Relaxed structures: CuPd(110) on Al2O3(11−20) (corundum structure)

The metal film is strained to fit the substrate, and the learned potential PET-MAD placed it. DFT then relaxed the substrate's upper half and the film's two nearest planes, with the rest of the film rigid.

The interface (64 Al, 44 Cu, 96 O and 44 Pd atoms), relaxed in r2SCAN+rVV10:
248
Lattice="0.5206 5.094 0 -27.4227 5.094 0 0 0 28.0399" pbc="T T F"
O -22.185 5.091 5.5
O -15.199 5.091 5.5
O -8.213 5.091 5.5
O -1.228 5.091 5.5
O -4.003 1.808 5.753
O -12.941 3.285 5.753
O -5.955 3.285 5.753
O -24.44 6.902 5.753
O -17.454 6.902 5.753
O -10.468 6.902 5.753
O -26.392 8.379 5.753
O -19.406 8.379 5.753
Al -2.392 1.327 6.387
Al -14.554 3.762 6.388
Al -7.568 3.762 6.388
Al -0.582 3.762 6.388
Al -22.829 6.421 6.387
Al -15.843 6.421 6.387
Al -8.857 6.421 6.387
Al -21.019 8.856 6.388
Al -5.741 1.606 6.475
Al -18.189 3.486 6.476
Al -11.204 3.486 6.476
Al -4.218 3.486 6.476
Al -26.178 6.7 6.475
Al -19.192 6.7 6.475
Al -12.206 6.7 6.475
Al -24.655 8.58 6.476
O -7.503 1.777 7.044
O -0.517 1.777 7.044
O -16.429 3.316 7.046
O -9.443 3.316 7.046
O -2.457 3.316 7.046
O -20.954 6.871 7.044
O -13.968 6.871 7.044
O -22.894 8.41 7.046
O -25.677 5.094 7.277
O -18.691 5.094 7.277
O -11.705 5.094 7.277
O -4.719 5.094 7.277
O -11.966 2.546 7.971
O -4.98 2.546 7.971
O -25.417 7.64 7.971
O -18.431 7.641 7.971
O -2.744 0.761 8.097
O -21.187 4.333 8.097
O -14.201 4.333 8.097
O -7.215 4.333 8.097
O -0.229 4.333 8.097
O -23.18 5.855 8.097
O -16.195 5.855 8.097
O -9.209 5.855 8.097
Al -4.406 1.021 8.821
Al -0.939 1.064 8.76
Al -16.006 4.03 8.76
Al -9.02 4.03 8.76
Al -2.034 4.03 8.76
Al -19.524 4.073 8.82
Al -12.539 4.073 8.82
Al -5.553 4.073 8.82
Al -24.843 6.115 8.821
Al -17.857 6.115 8.821
Al -10.871 6.115 8.821
Al -21.376 6.158 8.76
Al -14.39 6.158 8.76
Al -7.404 6.158 8.76
Al -22.471 9.124 8.76
Al -25.99 9.167 8.82
O -17.7 4.313 9.521
O -10.714 4.314 9.521
O -3.728 4.313 9.521
O -26.667 5.875 9.521
O -19.681 5.875 9.521
O -12.695 5.875 9.521
O -5.709 5.874 9.521
O -24.165 9.408 9.521
O -8.472 2.547 9.713
O -1.486 2.547 9.713
O -21.923 7.641 9.713
O -14.937 7.641 9.713
O -22.177 5.096 10.275
O -15.197 5.097 10.27
O -8.222 5.086 10.281
O -1.225 5.095 10.275
O -3.993 1.758 10.478
O -12.959 3.327 10.47
O -5.98 3.319 10.478
O -24.425 6.854 10.482
O -17.439 6.867 10.468
O -10.462 6.854 10.476
O -26.395 8.43 10.483
O -19.416 8.431 10.475
Al -5.8 1.494 11.196
Al -2.307 1.491 11.201
Al -18.139 3.6 11.19
Al -14.645 3.6 11.184
Al -11.153 3.587 11.17
Al -7.675 3.585 11.201
Al -4.164 3.577 11.161
Al -0.663 3.601 11.195
Al -26.223 6.597 11.184
Al -22.732 6.592 11.195
Al -19.247 6.611 11.156
Al -15.752 6.599 11.176
Al -12.262 6.594 11.187
Al -8.787 6.573 11.205
Al -24.596 8.686 11.188
Al -21.095 8.701 11.198
O -7.505 1.765 11.887
O -0.483 1.783 11.866
O -16.449 3.322 11.873
O -9.488 3.302 11.893
O -2.482 3.316 11.86
O -20.915 6.878 11.865
O -13.953 6.881 11.876
O -22.903 8.412 11.868
O -18.674 5.117 12.033
O -11.727 5.084 12.047
O -4.741 5.07 12.036
O -25.661 5.096 12.087
O -4.993 2.536 12.704
O -11.983 2.552 12.695
O -25.398 7.644 12.717
O -18.413 7.657 12.7
O -2.726 0.758 12.92
O -21.183 4.343 12.926
O -14.255 4.306 12.908
O -7.286 4.286 12.931
O -0.237 4.358 12.902
O -23.136 5.848 12.9
O -9.215 5.848 12.928
O -16.152 5.894 12.896
Al -0.872 1.121 13.521
Al -16.035 3.965 13.533
Al -2.105 3.995 13.508
Al -12.495 4.122 13.534
Al -5.498 4.125 13.506
Al -17.917 6.065 13.492
Al -21.284 6.211 13.524
Al -7.408 6.205 13.543
Al -14.382 6.251 13.536
Al -22.492 9.071 13.52
Al -9.119 3.955 13.569
Al -24.864 6.098 13.612
Al -25.93 9.176 13.632
Al -4.449 1.07 13.727
Al -19.466 4.035 13.72
Al -10.95 6.166 13.697
O -3.749 4.343 14.205
O -17.643 4.377 14.192
O -10.769 4.378 14.244
O -19.636 5.849 14.223
O -12.767 5.841 14.18
O -5.767 5.834 14.164
O -26.654 5.877 14.246
O -24.113 9.418 14.244
O -1.478 2.563 14.283
O -21.898 7.64 14.318
O -8.579 2.495 14.453
O -14.966 7.654 14.478
Pd -11.786 2.256 16.144
Cu -14.173 3.38 16.104
Cu -8.786 6.598 16.13
Cu -26.343 6.798 16.147
Cu -16.227 7.299 16.129
Pd -4.11 1.609 16.239
Cu -6.413 2.811 16.233
Cu -3.888 4.14 16.207
Pd -23.899 5.835 16.212
Cu -19.003 6.001 16.198
Cu -24.02 8.404 16.155
Pd -18.737 8.499 16.231
Pd -26.437 9.348 16.231
Cu -1.831 0.366 16.288
Pd -1.466 2.902 16.333
Pd -8.735 4.032 16.289
Cu -21.573 4.646 16.279
Cu -11.24 4.739 16.264
Pd -16.514 4.805 16.262
Pd -6.276 5.358 16.278
Pd -13.748 5.871 16.299
Pd -21.427 7.216 16.335
Cu -10.323 3.141 18.189
Pd -12.753 4.162 18.25
Cu -25.391 5.027 18.196
Pd -9.982 5.695 18.25
Pd -17.589 6.666 18.228
Pd -0.341 1.064 18.282
Pd -7.895 2.046 18.271
Cu -2.759 2.194 18.348
Pd -15.423 2.876 18.279
Pd -5.155 3.415 18.307
Cu -17.85 4.109 18.3
Cu -7.538 4.592 18.347
Pd -2.572 4.756 18.323
Pd -20.253 5.303 18.315
Cu -15.168 5.428 18.297
Cu -4.955 5.974 18.319
Cu -22.693 6.438 18.349
Cu -12.447 6.717 18.323
Pd -25.137 7.572 18.264
Cu -20.042 7.852 18.325
Pd -22.499 8.997 18.278
Cu -0.151 3.611 18.356
Cu -1.716 0.392 20.354
Pd -4.138 1.549 20.354
Pd -11.664 2.476 20.354
Cu -6.56 2.707 20.354
Pd -1.455 2.939 20.354
Cu -14.086 3.633 20.354
Pd -8.982 3.865 20.354
Cu -3.877 4.097 20.354
Cu -21.612 4.56 20.354
Pd -16.508 4.791 20.354
Cu -11.404 5.023 20.354
Pd -6.299 5.254 20.354
Pd -24.034 5.717 20.354
Cu -18.93 5.949 20.354
Pd -13.826 6.18 20.354
Cu -8.721 6.412 20.354
Cu -26.456 6.875 20.354
Pd -21.352 7.107 20.354
Cu -16.248 7.338 20.354
Cu -23.774 8.264 20.354
Pd -18.67 8.496 20.354
Pd -26.196 9.422 20.354
Pd -0.375 1.086 22.451
Pd -7.901 2.013 22.451
Cu -2.797 2.244 22.451
Pd -15.427 2.939 22.451
Cu -10.323 3.17 22.451
Pd -5.219 3.402 22.451
Cu -0.114 3.633 22.451
Cu -17.849 4.097 22.451
Pd -12.745 4.328 22.451
Cu -7.64 4.56 22.451
Pd -2.536 4.791 22.451
Cu -25.375 5.023 22.451
Pd -20.271 5.254 22.451
Cu -15.167 5.486 22.451
Pd -10.062 5.717 22.451
Cu -4.958 5.949 22.451
Cu -22.693 6.412 22.451
Pd -17.589 6.643 22.451
Cu -12.484 6.875 22.451
Pd -25.115 7.57 22.451
Cu -20.011 7.801 22.451
Pd -22.433 8.959 22.451

The substrate's slab alone (64 Al and 96 O atoms), relaxed in r2SCAN+rVV10:
160
Lattice="0.5206 5.094 0 -27.4227 5.094 0 0 0 28.0399" pbc="T T F"
O -22.185 5.091 5.5
O -15.199 5.091 5.5
O -8.213 5.091 5.5
O -1.228 5.091 5.5
O -4.003 1.808 5.753
O -12.941 3.285 5.753
O -5.955 3.285 5.753
O -24.44 6.902 5.753
O -17.454 6.902 5.753
O -10.468 6.902 5.753
O -26.392 8.379 5.753
O -19.406 8.379 5.753
Al -2.392 1.327 6.387
Al -14.554 3.762 6.388
Al -7.568 3.762 6.388
Al -0.582 3.762 6.388
Al -22.829 6.421 6.387
Al -15.843 6.421 6.387
Al -8.857 6.421 6.387
Al -21.019 8.856 6.388
Al -5.741 1.606 6.475
Al -18.189 3.486 6.476
Al -11.204 3.486 6.476
Al -4.218 3.486 6.476
Al -26.178 6.7 6.475
Al -19.192 6.7 6.475
Al -12.206 6.7 6.475
Al -24.655 8.58 6.476
O -7.503 1.777 7.044
O -0.517 1.777 7.044
O -16.429 3.316 7.046
O -9.443 3.316 7.046
O -2.457 3.316 7.046
O -20.954 6.871 7.044
O -13.968 6.871 7.044
O -22.894 8.41 7.046
O -25.677 5.094 7.277
O -18.691 5.094 7.277
O -11.705 5.094 7.277
O -4.719 5.094 7.277
O -11.966 2.546 7.971
O -4.98 2.546 7.971
O -25.417 7.64 7.971
O -18.431 7.641 7.971
O -2.744 0.761 8.097
O -21.187 4.333 8.097
O -14.201 4.333 8.097
O -7.215 4.333 8.097
O -0.229 4.333 8.097
O -23.18 5.855 8.097
O -16.195 5.855 8.097
O -9.209 5.855 8.097
Al -4.406 1.021 8.821
Al -0.939 1.064 8.76
Al -16.006 4.03 8.76
Al -9.02 4.03 8.76
Al -2.034 4.03 8.76
Al -19.524 4.073 8.82
Al -12.539 4.073 8.82
Al -5.553 4.073 8.82
Al -24.843 6.115 8.821
Al -17.857 6.115 8.821
Al -10.871 6.115 8.821
Al -21.376 6.158 8.76
Al -14.39 6.158 8.76
Al -7.404 6.158 8.76
Al -22.471 9.124 8.76
Al -25.99 9.167 8.82
O -17.7 4.313 9.521
O -10.714 4.314 9.521
O -3.728 4.313 9.521
O -26.667 5.875 9.521
O -19.681 5.875 9.521
O -12.695 5.875 9.521
O -5.709 5.874 9.521
O -24.165 9.408 9.521
O -8.472 2.547 9.713
O -1.486 2.547 9.713
O -21.923 7.641 9.713
O -14.937 7.641 9.713
O -22.183 5.094 10.282
O -15.198 5.094 10.282
O -8.212 5.094 10.282
O -1.226 5.094 10.282
O -3.99 1.76 10.479
O -12.955 3.334 10.479
O -5.969 3.334 10.479
O -24.427 6.854 10.479
O -17.441 6.854 10.479
O -10.455 6.854 10.479
O -26.406 8.428 10.479
O -19.42 8.428 10.479
Al -5.813 1.524 11.158
Al -2.293 1.482 11.224
Al -18.117 3.57 11.157
Al -14.652 3.611 11.224
Al -11.131 3.57 11.157
Al -7.666 3.611 11.224
Al -4.145 3.57 11.157
Al -0.68 3.611 11.224
Al -26.25 6.618 11.158
Al -22.73 6.576 11.224
Al -19.264 6.618 11.158
Al -15.744 6.576 11.224
Al -12.278 6.618 11.158
Al -8.758 6.576 11.224
Al -24.582 8.664 11.157
Al -21.117 8.705 11.224
O -7.476 1.785 11.88
O -0.491 1.785 11.88
O -16.454 3.308 11.88
O -9.468 3.308 11.88
O -2.482 3.308 11.88
O -20.928 6.879 11.88
O -13.942 6.879 11.88
O -22.919 8.402 11.88
O -25.677 5.094 12.009
O -18.691 5.094 12.009
O -11.705 5.094 12.009
O -4.719 5.094 12.009
O -11.965 2.546 12.713
O -4.979 2.546 12.713
O -25.416 7.64 12.713
O -18.43 7.64 12.713
O -2.716 0.769 12.938
O -21.215 4.324 12.94
O -14.229 4.324 12.94
O -7.243 4.324 12.94
O -0.257 4.324 12.94
O -23.153 5.863 12.938
O -16.167 5.863 12.938
O -9.181 5.863 12.938
Al -4.478 0.941 13.507
Al -19.452 4.152 13.507
Al -12.466 4.152 13.507
Al -5.481 4.152 13.507
Al -24.914 6.035 13.507
Al -17.928 6.035 13.507
Al -10.943 6.034 13.507
Al -25.918 9.246 13.507
Al -0.842 1.214 13.594
Al -16.102 3.877 13.595
Al -9.116 3.877 13.595
Al -2.13 3.877 13.595
Al -21.279 6.308 13.594
Al -14.293 6.308 13.594
Al -7.307 6.308 13.594
Al -22.567 8.971 13.595
O -17.713 4.358 14.23
O -10.727 4.358 14.23
O -3.741 4.358 14.23
O -26.654 5.829 14.23
O -19.668 5.829 14.23
O -12.682 5.828 14.23
O -5.696 5.829 14.23
O -24.178 9.452 14.23
O -8.472 2.545 14.48
O -1.486 2.545 14.48
O -21.923 7.639 14.48
O -14.938 7.639 14.48

The strained film alone (44 Cu and 44 Pd atoms), relaxed in r2SCAN+rVV10:
88
Lattice="0.5206 5.094 0 -27.4227 5.094 0 0 0 28.0399" pbc="T T F"
Pd -4.384 1.512 16.824
Pd -11.91 2.438 16.824
Cu -6.805 2.669 16.814
Pd -1.701 2.901 16.824
Cu -14.332 3.596 16.814
Pd -9.227 3.827 16.824
Cu -4.123 4.059 16.814
Cu -21.858 4.522 16.814
Pd -16.754 4.753 16.824
Cu -11.649 4.985 16.814
Pd -6.545 5.216 16.824
Cu -1.441 5.448 16.814
Pd -24.28 5.679 16.824
Cu -19.176 5.911 16.814
Pd -14.071 6.143 16.824
Cu -8.967 6.374 16.814
Cu -26.702 6.837 16.814
Pd -21.598 7.069 16.824
Cu -16.493 7.3 16.814
Cu -24.019 8.226 16.814
Pd -18.915 8.458 16.824
Pd -26.442 9.384 16.824
Pd -0.62 1.05 18.86
Pd -8.147 1.976 18.86
Cu -3.043 2.208 18.858
Cu -10.569 3.134 18.858
Pd -5.464 3.365 18.86
Cu -0.36 3.597 18.858
Cu -18.095 4.06 18.858
Pd -12.991 4.291 18.86
Cu -7.886 4.523 18.858
Pd -2.782 4.755 18.86
Cu -25.621 4.986 18.858
Pd -20.517 5.218 18.86
Cu -15.413 5.449 18.858
Pd -10.308 5.681 18.86
Cu -5.204 5.912 18.858
Cu -22.939 6.375 18.858
Pd -17.835 6.607 18.86
Cu -12.73 6.839 18.858
Pd -25.361 7.533 18.86
Cu -20.257 7.765 18.858
Pd -15.152 7.996 18.86
Pd -22.678 8.922 18.86
Pd -4.382 1.512 20.919
Pd -11.908 2.438 20.919
Cu -6.804 2.67 20.919
Pd -1.7 2.902 20.919
Cu -14.33 3.596 20.919
Pd -9.226 3.828 20.919
Cu -4.121 4.059 20.919
Cu -21.856 4.522 20.919
Pd -16.752 4.754 20.919
Cu -11.648 4.985 20.919
Pd -6.544 5.217 20.919
Cu -1.439 5.449 20.919
Pd -24.278 5.68 20.919
Cu -19.174 5.912 20.919
Pd -14.07 6.143 20.919
Cu -8.965 6.375 20.919
Cu -26.7 6.838 20.919
Pd -21.596 7.069 20.919
Cu -16.492 7.301 20.919
Cu -24.018 8.227 20.919
Pd -18.914 8.459 20.919
Pd -26.44 9.385 20.919
Pd -0.619 1.049 23.016
Pd -8.145 1.975 23.016
Cu -3.041 2.207 23.017
Cu -10.567 3.133 23.017
Pd -5.463 3.365 23.016
Cu -0.358 3.596 23.017
Cu -18.093 4.059 23.017
Pd -12.989 4.291 23.016
Cu -7.885 4.522 23.017
Pd -2.78 4.754 23.016
Cu -25.619 4.986 23.017
Pd -20.515 5.217 23.016
Cu -15.411 5.449 23.017
Pd -10.307 5.68 23.016
Cu -5.202 5.912 23.017
Cu -22.937 6.375 23.017
Pd -17.833 6.606 23.016
Cu -12.729 6.838 23.017
Pd -25.359 7.532 23.016
Cu -20.255 7.764 23.017
Pd -15.151 7.996 23.016
Pd -22.677 8.922 23.016
